Relaxed surfaces of Zn4TeS3 (P-43m)

Miller indices refer to the conventional cell with roughly a = 5.6 Å. A slab's termination, or an adsorbate's site, needn't be the most stable one. Unless it was free, the lattice is the bulk crystal's, which may come from another functional.

A (110) slab (9 S, 3 Te and 12 Zn atoms), relaxed in r2SCAN with the first 8 atoms held:
24
Lattice="5.576 0 0 0 7.8856 0 0 0 24.2355" pbc="T T F"
Te 0 0 11.073
Zn 4.098 2.09 11.073
S 0 3.943 11.073
Zn 4.098 5.796 11.073
Zn 1.478 3.943 12.926
S 2.788 1.971 13.044
S 2.788 5.914 13.044
Zn 1.478 0 13.163
Te 0.121 3.943 6.737
S 0.024 0 7.131
Zn 4.5 1.9 7.672
Zn 4.5 5.986 7.672
Zn 1.491 0 8.934
S 2.751 2.007 9.143
Zn 1.351 3.943 9.057
S 2.751 5.878 9.143
S 5.557 0 14.999
Zn 4.085 1.841 15.041
Zn 4.085 6.044 15.041
Te 0.007 3.943 15.069
Zn 1.69 0 16.519
Zn 2.028 3.943 16.641
S 2.878 1.871 17.026
S 2.878 6.014 17.026

A (210) slab (30 S, 10 Te and 40 Zn atoms), relaxed in r2SCAN:
80
Lattice="11.1519 0 0 0 12.4682 0 0 0 26.7282" pbc="T T F"
S 11.022 3.527 7.021
S 2.766 10.001 7.036
Te 0.114 7.542 7.946
Te 5.799 7.533 7.884
Zn 10.221 5.222 8.125
Zn 1.822 11.652 8.07
S 2.836 1.184 8.316
S 8.472 1.177 8.301
Zn 1.284 2.836 8.548
Zn 4.003 6.096 8.652
Zn 3.987 9.347 8.74
Zn 6.742 0.008 8.808
Zn 7.656 3.01 9.342
Zn 10.084 9.173 9.443
S 11.14 11.222 9.59
S 8.445 5.083 9.702
S 2.564 4.957 9.788
S 5.386 11.134 9.799
Zn 3.885 0.553 10.231
Zn 1.273 6.934 10.221
Zn 6.928 6.892 10.159
Zn 9.697 0.479 10.262
Te 5.541 2.534 10.767
S 2.778 8.705 10.793
Te 0.02 2.491 10.872
S 8.319 8.718 10.858
Zn 1.498 10.626 11.327
Zn 7.034 10.622 11.474
Zn 4.017 4.509 11.573
Zn 9.711 4.479 11.603
S 5.537 6.263 12.008
S 8.324 0.003 12.145
S 11.117 6.281 12.124
S 2.715 0.014 12.174
Zn 4.032 7.987 12.637
Zn 9.622 7.993 12.723
Zn 6.98 1.831 12.835
Zn 1.389 1.825 12.924
S 8.317 3.742 13.345
Te 11.107 10.014 13.303
S 2.741 3.738 13.383
Te 5.531 9.935 13.425
Zn 6.965 5.656 13.804
Zn 1.404 5.65 13.893
Zn 4.047 11.956 14.005
Zn 9.608 11.962 14.091
S 5.541 1.2 14.604
S 2.748 7.478 14.584
S 8.291 7.467 14.554
S 11.113 1.218 14.72
Zn 4.135 3.002 15.126
Zn 9.593 2.972 15.155
Zn 1.458 9.327 15.255
Zn 7.074 9.323 15.401
Te 5.596 4.99 15.856
S 2.743 11.231 15.871
S 8.354 11.244 15.935
Te 11.117 4.946 15.961
Zn 6.849 0.547 16.508
Zn 9.461 6.928 16.497
Zn 4.121 7.002 16.466
Zn 1.352 0.589 16.569
S 8.14 2.524 16.941
S 10.962 8.815 16.929
S 2.869 2.398 17.027
S 5.564 8.727 17.138
Zn 4.508 10.776 17.286
Zn 2.08 4.471 17.386
Zn 1.166 7.473 17.92
Zn 9.563 10.602 17.988
Zn 9.579 1.385 18.077
Zn 6.859 4.645 18.18
S 2.896 6.304 18.428
S 8.412 6.297 18.413
Zn 4.646 2.259 18.603
Zn 7.398 8.297 18.658
Te 0.223 12.416 18.845
Te 5.69 12.407 18.783
S 5.446 3.954 19.707
S 8.342 9.948 19.692

A (100) slab (9 S, 3 Te and 12 Zn atoms), relaxed in r2SCAN with the first 12 atoms held:
24
Lattice="5.576 0 0 0 5.576 0 0 0 30.9879" pbc="T T F"
Zn 1.478 1.478 12.706
Zn 4.098 4.098 12.706
S 2.788 0 14.016
S 0 2.788 14.016
Zn 4.098 1.478 15.326
Zn 1.478 4.098 15.326
Te 0 0 16.804
S 2.788 2.788 16.804
Zn 1.478 1.478 18.282
Zn 4.098 4.098 18.282
S 2.788 0 19.592
S 0 2.788 19.592
Zn 4.281 4.281 8.231
S 2.67 0.091 8.391
S 0.091 2.67 8.391
Zn 4.06 1.492 9.733
Zn 1.492 4.06 9.733
Te 5.573 5.573 11.21
S 2.789 2.789 11.251
Zn 4.188 1.392 20.908
Zn 1.392 4.188 20.908
S 2.961 2.961 22.162
Zn 1.495 1.495 22.65
Te 5.364 5.364 22.706

A (331) slab (24 S, 8 Te and 32 Zn atoms), relaxed in r2SCAN with the first 27 atoms held:
64
Lattice="7.8856 0 0 3.9428 17.1862 0 0 0 23.6304" pbc="T T F"
Zn 2.09 2.18 9.765
Zn 5.796 2.18 9.765
Zn 3.943 10.909 9.919
S 3.943 3.618 10.104
Te 7.886 3.618 10.104
S 5.914 12.211 10.104
S 9.857 12.211 10.104
Zn 2.09 7.607 11.045
Zn 5.796 7.607 11.045
Zn 7.886 16.39 10.968
Zn 3.943 16.336 11.198
S 1.971 0.452 11.384
S 5.914 0.452 11.384
S 3.943 9.045 11.384
Te 7.886 9.045 11.384
Zn 3.943 4.631 12.247
Zn 5.796 13.034 12.324
Zn 9.975 13.034 12.324
Zn 7.886 4.577 12.477
S 1.971 5.88 12.663
S 5.914 5.88 12.663
S 3.943 14.473 12.663
Te 7.886 14.473 12.663
Zn 3.943 10.059 13.526
Zn 1.853 1.275 13.603
Zn 6.033 1.275 13.603
Zn 7.886 10.004 13.757
Te 3.943 10.33 7.242
S 2.065 1.558 7.493
S 5.821 1.558 7.493
S 7.886 10.05 7.481
Zn 3.943 0.332 7.715
Zn 7.886 0.678 7.691
Zn 5.964 8.939 7.788
Zn 9.807 8.939 7.788
Te 3.943 15.399 8.416
S 2.043 6.819 8.697
S 5.843 6.819 8.697
S 7.886 15.435 8.698
Zn 3.943 5.545 8.975
Zn 7.886 5.844 8.981
Zn 6.03 14.202 9.145
Zn 9.742 14.202 9.145
Zn 7.886 10.955 9.654
S 5.908 11.318 13.818
S 9.863 11.318 13.818
S 7.886 2.708 13.859
Te 3.943 2.724 13.95
Zn 1.882 6.973 15.039
Zn 6.003 6.973 15.039
Zn 3.943 15.577 15.124
S 7.886 8.253 15.188
Zn 7.886 15.689 15.173
S 5.867 16.815 15.165
S 9.904 16.815 15.165
Te 3.943 8.428 15.514
Zn 7.886 4.126 15.708
Zn 5.982 12.725 15.668
Zn 9.789 12.725 15.668
Zn 3.943 4.435 15.912
S 7.886 13.673 16.378
S 1.878 5.122 16.464
S 6.008 5.122 16.464
Te 3.943 13.598 16.869
